Relaxed structures from a DFT study of Re on Zr's site in free-standing monolayer ZrNCl (β)

They can include metastable forms and reference structures, such as a clean host or a free molecule. Learned potentials proposed many of the starting structures, and made any amorphous part.

A slab (Cl54N54ReZr53, charge +1, net moment 2 μB), relaxed in HSE06:
162
Lattice="16.2183 9.3637 0 -16.2183 9.3637 0 0 0 22" pbc="T T F"
Cl -3.606 2.083 7.908
Cl 0.002 2.072 7.884
Cl 3.608 2.083 7.908
Cl -9.013 5.205 7.935
Cl -5.402 5.2 7.935
Cl -1.798 5.188 7.931
Cl 1.8 5.188 7.931
Cl 5.404 5.2 7.935
Cl 9.014 5.205 7.934
Cl -14.423 8.33 7.884
Cl -10.825 8.329 7.931
Cl -7.21 8.324 7.936
Cl -3.602 8.321 7.936
Cl 0.001 8.32 7.934
Cl 3.604 8.321 7.936
Cl 7.212 8.324 7.936
Cl 10.827 8.329 7.931
Cl 14.426 8.329 7.883
Cl -9.013 11.444 7.935
Cl -5.403 11.447 7.936
Cl -1.8 11.449 7.935
Cl 1.802 11.449 7.935
Cl 5.405 11.448 7.936
Cl 9.015 11.445 7.935
Cl -3.592 14.576 7.931
Cl 0.001 14.563 7.908
Cl 3.594 14.577 7.931
Zr -1.807 1.044 9.649
Zr 1.809 1.045 9.649
Zr 0.001 16.641 9.649
Zr -7.207 4.162 9.726
Zr -3.603 4.162 9.724
Zr 0.001 4.161 9.708
Zr 3.606 4.162 9.724
Zr 7.209 4.162 9.726
Zr -12.614 7.284 9.708
Zr -9.008 7.283 9.725
Zr -5.404 7.283 9.728
Zr -1.801 7.285 9.725
Zr 1.803 7.285 9.725
Zr 5.406 7.284 9.728
Zr 9.01 7.283 9.725
Zr 12.616 7.284 9.708
Zr -10.811 10.405 9.724
Zr -7.207 10.404 9.728
Zr -3.603 10.406 9.728
Zr 0.001 10.405 9.726
Zr 3.605 10.406 9.728
Zr 7.21 10.405 9.728
Zr 10.813 10.406 9.724
Zr -5.406 13.525 9.724
Zr -1.8 13.526 9.724
Zr 1.803 13.526 9.724
Zr 5.408 13.526 9.725
N 0.001 0 10.134
N -5.398 3.118 10.174
N -1.799 3.092 10.165
N 1.801 3.091 10.166
N 5.4 3.118 10.174
N -10.822 6.25 10.171
N -7.208 6.243 10.176
N -3.6 6.237 10.176
N 0.001 6.23 10.171
N 3.602 6.237 10.175
N 7.209 6.242 10.176
N 10.824 6.249 10.17
N -12.641 9.379 10.166
N -9.016 9.365 10.175
N -5.405 9.365 10.178
N -1.8 9.364 10.177
N 1.802 9.364 10.176
N 5.407 9.365 10.178
N 9.018 9.365 10.175
N 12.643 9.378 10.166
N -7.208 12.486 10.176
N -3.599 12.491 10.175
N 0.001 12.493 10.174
N 3.601 12.491 10.176
N 7.21 12.487 10.177
N -1.776 15.624 10.166
N 1.778 15.624 10.166
N -1.672 0.968 11.836
N 1.673 0.967 11.835
N 0.002 16.796 11.836
N -3.58 4.149 11.872
N 3.582 4.149 11.872
N -7.198 4.157 11.876
N 0.001 4.151 11.858
N 7.2 4.157 11.876
N -12.623 7.29 11.859
N -9.012 7.28 11.875
N -5.4 7.28 11.878
N -1.796 7.283 11.875
N 1.799 7.283 11.875
N 5.402 7.28 11.878
N 9.013 7.28 11.874
N 12.624 7.289 11.858
N -10.834 10.392 11.872
N -7.213 10.402 11.878
N -3.602 10.411 11.878
N 0.001 10.416 11.876
N 3.604 10.411 11.878
N 7.215 10.403 11.878
N 10.837 10.392 11.872
N -5.407 13.53 11.874
N 5.409 13.53 11.875
N -1.8 13.553 11.872
N 1.803 13.553 11.872
Re 0.001 0.001 12.171
Zr -5.394 3.116 12.321
Zr -1.774 3.109 12.309
Zr 1.776 3.11 12.309
Zr 5.397 3.116 12.32
Zr -10.806 6.241 12.322
Zr -7.203 6.24 12.326
Zr -3.597 6.239 12.324
Zr 0.001 6.249 12.322
Zr 3.599 6.239 12.324
Zr 7.205 6.24 12.326
Zr 10.808 6.24 12.322
Zr -12.637 9.347 12.309
Zr 12.639 9.346 12.309
Zr -9.016 9.362 12.324
Zr -5.405 9.365 12.327
Zr -1.8 9.37 12.326
Zr 1.803 9.37 12.326
Zr 5.407 9.365 12.327
Zr 9.018 9.362 12.324
Zr -7.212 12.483 12.326
Zr -3.602 12.493 12.324
Zr 0.001 12.498 12.321
Zr 3.604 12.493 12.324
Zr 7.214 12.484 12.326
Zr -1.805 15.637 12.309
Zr 1.806 15.637 12.309
Cl -3.544 2.047 14.079
Cl 0.001 2.024 14.068
Cl 3.547 2.048 14.079
Cl -9.007 5.202 14.116
Cl -5.388 5.188 14.114
Cl -1.784 5.181 14.107
Cl 1.786 5.18 14.107
Cl 5.39 5.188 14.114
Cl 9.009 5.202 14.116
Cl -10.839 8.321 14.107
Cl -7.212 8.32 14.117
Cl -3.597 8.322 14.117
Cl 0.001 8.326 14.116
Cl 3.599 8.322 14.117
Cl 7.214 8.32 14.117
Cl 10.841 8.32 14.106
Cl -14.465 8.353 14.068
Cl 14.466 8.352 14.067
Cl -9.031 11.438 14.114
Cl 9.033 11.438 14.114
Cl -5.406 11.451 14.117
Cl -1.797 11.468 14.114
Cl 1.799 11.468 14.114
Cl 5.409 11.451 14.117
Cl -3.593 14.592 14.106
Cl 0.001 14.635 14.079
Cl 3.595 14.593 14.107

A slab (Cl54N54ReZr53, net moment 3 μB), relaxed in HSE06:
162
Lattice="16.2183 9.3637 0 -16.2183 9.3637 0 0 0 22" pbc="T T F"
Cl -3.613 2.091 7.888
Cl -0.001 2.08 7.872
Cl 3.6 2.079 7.908
Cl -9.003 5.2 7.915
Cl -5.403 5.205 7.916
Cl -1.799 5.209 7.911
Cl 1.803 5.191 7.919
Cl 5.398 5.193 7.928
Cl 9.003 5.198 7.921
Cl -14.418 8.323 7.872
Cl -10.821 8.33 7.919
Cl -7.213 8.327 7.923
Cl -3.607 8.33 7.919
Cl 0.002 8.331 7.915
Cl 3.604 8.317 7.923
Cl 7.205 8.316 7.921
Cl 10.811 8.322 7.91
Cl 14.414 8.322 7.865
Cl -9.022 11.443 7.928
Cl -5.413 11.446 7.921
Cl 1.806 11.446 7.917
Cl 5.409 11.439 7.919
Cl 9.014 11.44 7.916
Cl -1.804 11.451 7.917
Cl -3.605 14.566 7.911
Cl 0.005 14.554 7.889
Cl 3.61 14.565 7.911
Zr -1.828 1.063 9.641
Zr 0.006 16.615 9.642
Zr 1.804 1.041 9.662
Zr -7.203 4.161 9.718
Zr -3.6 4.168 9.717
Zr 0.001 4.169 9.705
Zr 3.594 4.155 9.733
Zr 7.199 4.156 9.728
Zr -12.607 7.281 9.705
Zr -9.007 7.281 9.72
Zr -5.405 7.285 9.722
Zr -1.802 7.292 9.716
Zr 1.802 7.287 9.72
Zr 5.402 7.277 9.727
Zr 9.006 7.278 9.719
Zr 12.612 7.282 9.699
Zr -10.823 10.399 9.733
Zr -7.216 10.404 9.727
Zr -3.608 10.408 9.721
Zr 0.001 10.409 9.718
Zr 3.606 10.405 9.722
Zr 7.209 10.398 9.721
Zr 10.81 10.404 9.713
Zr -5.412 13.524 9.719
Zr -1.803 13.525 9.714
Zr 1.809 13.527 9.718
Zr 5.414 13.521 9.716
N -1.794 3.121 10.141
N 12.631 9.369 10.137
N 16.199 9.354 10.082
N -1.788 15.619 10.138
N 1.805 15.614 10.142
N -5.4 3.119 10.157
N 1.793 3.087 10.165
N 5.393 3.114 10.173
N -10.807 6.238 10.156
N -7.204 6.242 10.164
N -3.6 6.245 10.163
N -0.002 6.249 10.156
N 3.599 6.234 10.171
N 7.205 6.237 10.17
N 10.812 6.243 10.158
N -12.648 9.372 10.165
N -9.02 9.364 10.171
N -5.411 9.367 10.169
N -1.803 9.374 10.163
N 1.803 9.368 10.165
N 5.406 9.359 10.169
N 9.014 9.36 10.162
N -7.215 12.485 10.17
N -3.605 12.491 10.162
N 0.001 12.492 10.158
N 3.607 12.488 10.163
N 7.216 12.479 10.162
N -1.72 0.998 11.816
N 1.676 0.967 11.85
N -0.004 4.179 11.849
N 12.626 7.29 11.845
N 3.618 16.634 11.849
N 0.004 16.742 11.818
N 3.576 4.143 11.876
N -7.196 4.155 11.866
N -3.583 4.157 11.863
N 7.195 4.154 11.876
N -9.002 7.279 11.867
N -5.402 7.284 11.871
N -1.802 7.292 11.864
N 1.802 7.292 11.868
N 5.399 7.276 11.876
N 9.01 7.275 11.868
N -10.843 10.389 11.876
N -7.218 10.401 11.876
N -3.605 10.412 11.87
N 0 10.418 11.866
N 3.607 10.407 11.871
N 7.214 10.399 11.87
N 10.822 10.395 11.859
N -5.413 13.529 11.869
N -1.804 13.539 11.86
N 1.808 13.548 11.864
N 5.415 13.521 11.864
Re 16.187 9.348 12.077
Zr -5.389 3.115 12.305
Zr -1.774 3.105 12.303
Zr 1.75 3.101 12.315
Zr 5.384 3.109 12.321
Zr -10.802 6.236 12.311
Zr -7.201 6.238 12.315
Zr -3.596 6.241 12.313
Zr 3.591 6.232 12.32
Zr 7.202 6.237 12.32
Zr 10.815 6.244 12.307
Zr -0.001 6.254 12.311
Zr -12.658 9.329 12.316
Zr -9.025 9.358 12.32
Zr -5.408 9.366 12.319
Zr -1.802 9.374 12.314
Zr 1.801 9.373 12.315
Zr 5.406 9.361 12.319
Zr 9.018 9.358 12.312
Zr 12.642 9.362 12.289
Zr -7.216 12.483 12.32
Zr -3.604 12.496 12.312
Zr 0.003 12.504 12.306
Zr 3.606 12.493 12.314
Zr 7.217 12.48 12.313
Zr -1.79 15.633 12.29
Zr 1.802 15.64 12.305
Cl 14.495 8.37 14.029
Cl 3.547 2.048 14.084
Cl -0.008 2.164 14.129
Cl -9 5.194 14.113
Cl -5.391 5.191 14.111
Cl -1.799 5.208 14.101
Cl 1.79 5.209 14.109
Cl 5.39 5.189 14.119
Cl 9.01 5.202 14.115
Cl -10.811 8.309 14.109
Cl -7.208 8.319 14.117
Cl -3.601 8.329 14.114
Cl -0.002 8.336 14.114
Cl 3.6 8.326 14.117
Cl 7.213 8.318 14.117
Cl 10.842 8.322 14.1
Cl -9.029 11.437 14.119
Cl 5.412 11.444 14.114
Cl 9.03 11.437 14.11
Cl 12.655 11.418 14.085
Cl -5.408 11.452 14.117
Cl -1.799 11.466 14.11
Cl 1.8 11.463 14.112
Cl -3.591 14.593 14.101
Cl -0.003 14.615 14.085
Cl 3.612 14.564 14.102
Cl 1.879 17.635 14.135

A slab (Cl54N54ReZr53, charge -1, net moment 4 μB), relaxed in HSE06:
162
Lattice="16.2183 9.3637 0 -16.2183 9.3637 0 0 0 22" pbc="T T F"
Cl -3.608 2.083 7.889
Cl 0.002 2.091 7.863
Cl -8.991 5.191 7.902
Cl -5.395 5.199 7.907
Cl -1.801 5.214 7.898
Cl 1.806 5.215 7.897
Cl 5.4 5.2 7.906
Cl -14.403 8.316 7.862
Cl -10.797 8.316 7.897
Cl -7.199 8.319 7.907
Cl -3.602 8.328 7.907
Cl 0.002 8.342 7.901
Cl 3.607 8.329 7.907
Cl 7.205 8.319 7.907
Cl 10.802 8.316 7.898
Cl -12.605 11.447 7.887
Cl -9.013 11.436 7.906
Cl -5.409 11.439 7.907
Cl 5.415 11.439 7.907
Cl 9.018 11.437 7.907
Cl -1.803 11.451 7.906
Cl 1.808 11.451 7.906
Cl -7.223 14.555 7.901
Cl -3.614 14.556 7.897
Cl 0.002 14.557 7.887
Cl 3.618 14.556 7.897
Cl -1.81 17.68 7.863
Zr -1.83 1.057 9.662
Zr -7.193 4.153 9.718
Zr -3.592 4.161 9.722
Zr 0.003 4.172 9.701
Zr 3.597 4.162 9.72
Zr -12.602 7.276 9.7
Zr -8.998 7.274 9.714
Zr -5.397 7.28 9.72
Zr -1.798 7.294 9.714
Zr 1.803 7.294 9.713
Zr 5.402 7.28 9.72
Zr 9.003 7.274 9.714
Zr -14.382 10.422 9.659
Zr -10.813 10.394 9.72
Zr -7.21 10.397 9.72
Zr -3.604 10.409 9.72
Zr 0.002 10.417 9.718
Zr 3.609 10.409 9.72
Zr 7.216 10.398 9.72
Zr 10.819 10.394 9.722
Zr -9.02 13.517 9.718
Zr -5.415 13.519 9.713
Zr -1.806 13.531 9.72
Zr 1.81 13.531 9.72
Zr 5.42 13.519 9.714
Zr -3.612 16.639 9.701
Zr 0.002 16.608 9.659
N -16.215 9.361 10.032
N -1.789 3.119 10.135
N 1.795 3.121 10.133
N -10.792 6.231 10.146
N 0.002 6.263 10.146
N -12.616 9.354 10.133
N 12.622 9.354 10.135
N -5.422 15.594 10.146
N -1.805 15.613 10.133
N 1.809 15.612 10.133
N -5.393 3.114 10.156
N -7.194 6.234 10.158
N -3.595 6.242 10.158
N 3.6 6.243 10.157
N 7.198 6.234 10.158
N -9.01 9.355 10.158
N -5.404 9.362 10.162
N -1.8 9.376 10.158
N 1.805 9.376 10.157
N 5.409 9.363 10.162
N 9.015 9.356 10.158
N -10.82 12.478 10.155
N -7.218 12.476 10.157
N -3.607 12.489 10.157
N 0.002 12.496 10.155
N 3.611 12.489 10.158
N 7.223 12.477 10.158
N -1.756 1.014 11.829
N 1.764 1.018 11.827
N 0.002 4.19 11.841
N -12.587 7.267 11.841
N -3.628 16.63 11.841
N 0.001 16.691 11.827
N -7.191 4.152 11.866
N -3.583 4.155 11.864
N 3.589 4.156 11.863
N -8.994 7.274 11.862
N -5.396 7.28 11.869
N -1.8 7.297 11.862
N 1.805 7.297 11.861
N 5.401 7.28 11.869
N 8.999 7.274 11.862
N -10.823 10.39 11.863
N -7.211 10.397 11.869
N -3.604 10.41 11.869
N 0.002 10.42 11.865
N 3.609 10.41 11.869
N 7.216 10.397 11.869
N 10.829 10.389 11.864
N -9.022 13.516 11.865
N -5.417 13.516 11.861
N -1.805 13.541 11.863
N 1.809 13.542 11.863
N 5.422 13.516 11.862
Re -16.211 9.359 11.995
Zr -5.378 3.105 12.305
Zr -1.76 3.09 12.301
Zr 1.766 3.092 12.3
Zr -10.802 6.237 12.302
Zr -7.195 6.233 12.31
Zr -3.588 6.234 12.31
Zr 3.593 6.235 12.31
Zr 7.2 6.233 12.31
Zr 0.003 6.25 12.302
Zr -12.657 9.344 12.299
Zr 12.663 9.343 12.301
Zr -9.021 9.354 12.31
Zr -5.404 9.362 12.313
Zr -1.798 9.375 12.31
Zr 1.803 9.375 12.309
Zr 5.409 9.362 12.313
Zr 9.026 9.354 12.31
Zr -10.835 12.469 12.304
Zr -7.218 12.478 12.309
Zr -3.603 12.498 12.31
Zr 0.002 12.512 12.304
Zr 3.607 12.499 12.31
Zr 7.222 12.478 12.31
Zr -5.412 15.6 12.302
Zr -1.795 15.652 12.3
Zr 1.798 15.653 12.299
Cl -3.573 2.063 14.098
Cl 0.004 2.188 14.138
Cl -8.994 5.193 14.116
Cl -5.39 5.193 14.117
Cl -1.796 5.22 14.107
Cl 1.802 5.221 14.107
Cl 5.395 5.193 14.116
Cl -14.33 8.273 14.133
Cl -10.796 8.31 14.107
Cl -7.202 8.316 14.118
Cl -3.599 8.329 14.118
Cl 0.003 8.339 14.116
Cl 3.604 8.329 14.118
Cl 7.206 8.316 14.118
Cl 10.799 8.309 14.107
Cl -12.639 11.427 14.097
Cl -9.021 11.435 14.116
Cl -5.411 11.442 14.118
Cl 5.416 11.443 14.118
Cl 9.026 11.435 14.117
Cl -1.8 11.459 14.116
Cl 1.804 11.459 14.116
Cl -7.22 14.556 14.116
Cl -3.62 14.557 14.107
Cl 0.002 14.596 14.097
Cl 3.624 14.559 14.107
Cl -1.893 17.63 14.137

A slab (Cl54N54ReZr53, charge -2, net moment 1 μB), relaxed in HSE06:
162
Lattice="16.2183 9.3637 0 -16.2183 9.3637 0 0 0 22" pbc="T T F"
Cl -3.608 2.082 7.887
Cl 0 2.089 7.885
Cl 3.606 2.083 7.891
Cl -9.001 5.197 7.886
Cl -5.407 5.207 7.887
Cl -1.805 5.222 7.879
Cl 1.805 5.22 7.879
Cl 5.406 5.206 7.888
Cl 9.002 5.197 7.889
Cl -14.41 8.32 7.886
Cl -10.796 8.317 7.88
Cl -7.203 8.323 7.89
Cl -3.606 8.33 7.888
Cl 0 8.334 7.887
Cl 3.606 8.328 7.89
Cl 7.203 8.321 7.889
Cl 10.796 8.317 7.879
Cl 14.41 8.319 7.889
Cl -9.007 11.443 7.887
Cl -5.41 11.441 7.89
Cl -1.805 11.443 7.888
Cl 1.806 11.443 7.887
Cl 5.41 11.44 7.889
Cl 9.006 11.443 7.888
Cl -3.617 14.555 7.879
Cl -0.001 14.564 7.89
Cl 3.619 14.554 7.881
Zr -1.792 1.037 9.721
Zr 1.788 1.032 9.727
Zr -7.206 4.163 9.712
Zr -3.602 4.16 9.707
Zr 0.002 4.17 9.7
Zr 3.598 4.163 9.709
Zr 7.202 4.157 9.713
Zr -12.608 7.281 9.7
Zr -9.009 7.279 9.712
Zr -5.401 7.283 9.713
Zr -1.802 7.29 9.711
Zr 1.8 7.284 9.712
Zr 5.407 7.281 9.714
Zr 9.007 7.283 9.712
Zr 12.606 7.278 9.702
Zr -10.813 10.4 9.709
Zr -7.211 10.405 9.714
Zr -3.607 10.404 9.714
Zr 0.003 10.407 9.712
Zr 3.605 10.409 9.714
Zr 7.207 10.4 9.713
Zr 10.817 10.4 9.708
Zr -5.407 13.524 9.712
Zr -1.804 13.532 9.708
Zr 1.802 13.527 9.708
Zr 5.413 13.523 9.712
Zr 0.003 16.659 9.725
N -1.793 3.144 10.13
N 1.795 3.133 10.133
N 5.399 3.119 10.142
N -7.203 6.248 10.147
N -3.598 6.241 10.144
N 7.21 6.236 10.148
N 10.796 6.235 10.143
N -0.006 6.254 10.143
N 3.604 6.25 10.145
N 12.609 9.345 10.133
N -12.605 9.353 10.133
N -9.005 9.357 10.146
N -5.413 9.363 10.149
N -1.801 9.375 10.147
N 1.808 9.363 10.147
N 5.4 9.361 10.149
N 9.011 9.367 10.144
N 16.214 9.364 10.122
N -7.209 12.489 10.148
N -3.602 12.481 10.145
N -0.007 12.483 10.141
N 3.609 12.491 10.145
N 7.216 12.478 10.147
N 10.805 12.483 10.14
N -1.818 15.612 10.133
N 1.825 15.601 10.132
N 5.412 15.598 10.143
N 1.805 1.042 11.844
N -1.811 1.05 11.837
N 0.003 16.634 11.842
N -3.604 4.167 11.854
N -0.003 4.175 11.856
N 3.606 4.156 11.854
N 7.21 4.164 11.862
N -9.004 7.287 11.862
N -5.41 7.284 11.863
N -1.802 7.281 11.862
N 1.808 7.289 11.862
N 5.398 7.284 11.863
N 9.009 7.278 11.862
N 12.607 7.28 11.858
N -10.817 10.406 11.855
N -7.208 10.397 11.864
N -3.601 10.412 11.863
N -0.005 10.408 11.861
N 3.606 10.4 11.863
N 7.215 10.406 11.863
N 10.807 10.406 11.853
N -5.413 13.524 11.862
N -1.8 13.521 11.853
N 1.805 13.525 11.855
N 5.402 13.525 11.862
N 9.013 13.519 11.861
N 3.617 16.637 11.856
Zr -5.396 3.117 12.291
Zr -1.789 3.099 12.267
Zr 1.785 3.097 12.269
Zr 5.399 3.117 12.292
Zr -10.813 6.245 12.298
Zr -7.208 6.239 12.297
Zr -3.602 6.238 12.295
Zr 0.002 6.24 12.297
Zr 3.599 6.232 12.296
Zr 7.205 6.243 12.298
Zr 10.817 6.245 12.298
Zr -12.644 9.361 12.27
Zr -9.02 9.366 12.297
Zr -5.404 9.364 12.299
Zr -1.803 9.364 12.297
Zr 1.8 9.367 12.298
Zr 5.409 9.364 12.299
Zr 9.018 9.362 12.295
Zr 12.642 9.367 12.266
Re 16.207 9.359 12.27
Zr -7.211 12.482 12.298
Zr -3.601 12.495 12.296
Zr 0.002 12.495 12.292
Zr 3.6 12.489 12.296
Zr 7.208 12.486 12.297
Zr -1.787 15.63 12.267
Zr 1.79 15.629 12.269
Cl -0.001 1.948 14.005
Cl -14.528 8.386 14.01
Cl 14.54 8.397 13.997
Cl -3.608 2.082 14.107
Cl 3.604 2.081 14.104
Cl -9.006 5.2 14.12
Cl -5.405 5.203 14.119
Cl -1.796 5.202 14.119
Cl 1.796 5.198 14.12
Cl 5.404 5.202 14.12
Cl 9.006 5.2 14.12
Cl -10.817 8.32 14.12
Cl -7.207 8.323 14.12
Cl -3.604 8.326 14.121
Cl 0 8.328 14.12
Cl 3.604 8.324 14.119
Cl 7.207 8.322 14.121
Cl 10.819 8.32 14.12
Cl -9.012 11.443 14.12
Cl -5.407 11.444 14.12
Cl -1.803 11.446 14.118
Cl 1.803 11.445 14.12
Cl 5.408 11.443 14.12
Cl 9.011 11.443 14.118
Cl -3.603 14.573 14.121
Cl 0 14.561 14.107
Cl 3.607 14.571 14.12

A slab (Cl54N54ReZr53, charge +2, net moment 1 μB), relaxed in rev-vdW-DF2:
162
Lattice="16.242 9.3773 0 -16.242 9.3773 0 0 0 22" pbc="T T F"
Cl 0.008 2.089 7.843
Cl -14.429 8.339 7.844
Cl 14.44 8.337 7.836
Cl -3.613 2.102 7.865
Cl 3.579 2.066 7.912
Cl -9.026 5.217 7.916
Cl -5.412 5.216 7.914
Cl -1.795 5.203 7.913
Cl 1.808 5.153 7.944
Cl 5.395 5.178 7.947
Cl 9.02 5.208 7.931
Cl -7.241 8.35 7.927
Cl -3.616 8.343 7.917
Cl 0.005 8.33 7.916
Cl 3.61 8.309 7.927
Cl 7.221 8.317 7.925
Cl 10.847 8.34 7.912
Cl -10.875 8.367 7.944
Cl -9.06 11.461 7.947
Cl -5.428 11.472 7.925
Cl -1.806 11.471 7.912
Cl 1.811 11.46 7.914
Cl 5.417 11.452 7.916
Cl 9.031 11.455 7.911
Cl -3.596 14.601 7.912
Cl 0.014 14.574 7.866
Cl 3.608 14.599 7.914
Zr 1.809 1.045 9.594
Zr -1.845 1.081 9.575
Zr 0.014 16.616 9.576
Zr -7.216 4.169 9.703
Zr -3.614 4.187 9.702
Zr -0.004 4.176 9.701
Zr 7.207 4.161 9.733
Zr -9.02 7.294 9.716
Zr -5.418 7.303 9.711
Zr -1.808 7.308 9.702
Zr 1.807 7.296 9.717
Zr 5.413 7.281 9.725
Zr 9.023 7.288 9.712
Zr 12.639 7.297 9.679
Zr -7.229 10.424 9.725
Zr -3.617 10.425 9.708
Zr 0.002 10.421 9.704
Zr 3.615 10.411 9.71
Zr 7.22 10.41 9.708
Zr 10.819 10.424 9.696
Zr -5.419 13.548 9.713
Zr -1.806 13.535 9.697
Zr 1.819 13.531 9.703
Zr 5.425 13.536 9.702
Zr 3.614 16.663 9.701
Zr 3.595 4.155 9.753
Zr -10.846 10.413 9.753
N 16.217 9.363 10.048
N 12.67 9.407 10.141
N -1.76 15.647 10.141
N 1.783 3.031 10.22
N -5.401 3.124 10.158
N -1.803 3.109 10.152
N 5.384 3.109 10.206
N -0.002 6.247 10.163
N 3.603 6.229 10.19
N 7.221 6.242 10.184
N -7.219 6.252 10.169
N -3.609 6.257 10.165
N 10.854 6.266 10.165
N -12.725 9.406 10.22
N -9.046 9.383 10.19
N -5.423 9.386 10.174
N -1.806 9.389 10.163
N 1.805 9.377 10.169
N 5.417 9.365 10.174
N 9.034 9.373 10.165
N -7.226 12.51 10.185
N -3.608 12.514 10.166
N 0.005 12.515 10.158
N 3.615 12.501 10.165
N 7.228 12.496 10.162
N 1.791 15.639 10.152
N 5.409 15.63 10.163
N -1.656 0.988 11.803
N 0.027 16.827 11.804
N 3.557 4.149 11.917
N -7.203 4.16 11.874
N -3.584 4.164 11.873
N -0.004 4.186 11.863
N 7.193 4.153 11.902
N -9.019 7.286 11.885
N -5.411 7.297 11.882
N -1.805 7.31 11.872
N 1.8 7.301 11.885
N 5.41 7.283 11.895
N 9.032 7.286 11.883
N 12.668 7.314 11.855
N -10.87 10.384 11.917
N -7.23 10.421 11.895
N -3.612 10.434 11.88
N 0.001 10.437 11.874
N 3.614 10.42 11.882
N 7.23 10.409 11.879
N 10.857 10.405 11.864
N 5.429 13.537 11.872
N -5.416 13.557 11.883
N -1.803 13.577 11.865
N 1.814 13.568 11.873
N 3.624 16.659 11.863
N 1.571 0.909 11.963
Re 16.231 9.371 12.016
Zr -5.401 3.124 12.327
Zr -1.78 3.143 12.334
Zr -7.207 6.246 12.341
Zr -3.607 6.262 12.337
Zr -0.009 6.286 12.338
Zr 10.833 6.255 12.334
Zr -5.415 9.383 12.345
Zr -1.807 9.396 12.335
Zr 1.805 9.39 12.341
Zr 5.419 9.374 12.345
Zr 9.033 9.372 12.335
Zr 12.654 9.374 12.304
Zr -3.609 12.514 12.336
Zr 0.005 12.515 12.327
Zr 3.62 12.501 12.336
Zr 7.234 12.492 12.335
Zr -1.797 15.649 12.304
Zr 1.832 15.641 12.334
Zr 5.439 15.604 12.338
Zr 5.392 3.113 12.369
Zr 1.744 3.155 12.388
Zr 7.216 6.245 12.353
Zr 3.6 6.257 12.358
Zr -12.637 9.31 12.388
Zr -9.023 9.367 12.358
Zr -7.225 12.504 12.353
Cl 14.649 8.458 13.99
Cl -3.539 2.045 14.079
Cl 3.495 2.017 14.115
Cl -5.394 5.194 14.125
Cl -1.805 5.219 14.116
Cl 1.776 5.219 14.14
Cl 5.387 5.189 14.147
Cl 9.03 5.213 14.136
Cl -10.834 8.307 14.141
Cl -7.218 8.329 14.138
Cl -3.604 8.345 14.128
Cl 3.604 8.339 14.137
Cl 7.233 8.33 14.134
Cl 10.891 8.34 14.114
Cl -0.006 8.353 14.13
Cl -9.054 11.448 14.147
Cl 9.058 11.449 14.122
Cl -5.411 11.477 14.134
Cl -1.798 11.497 14.122
Cl 1.802 11.486 14.125
Cl 5.425 11.461 14.128
Cl -3.574 14.639 14.114
Cl 3.618 14.582 14.116
Cl 7.231 14.573 14.13
Cl 0.002 14.667 14.079
Cl -0.039 2.206 14.164
Cl 1.893 17.618 14.164
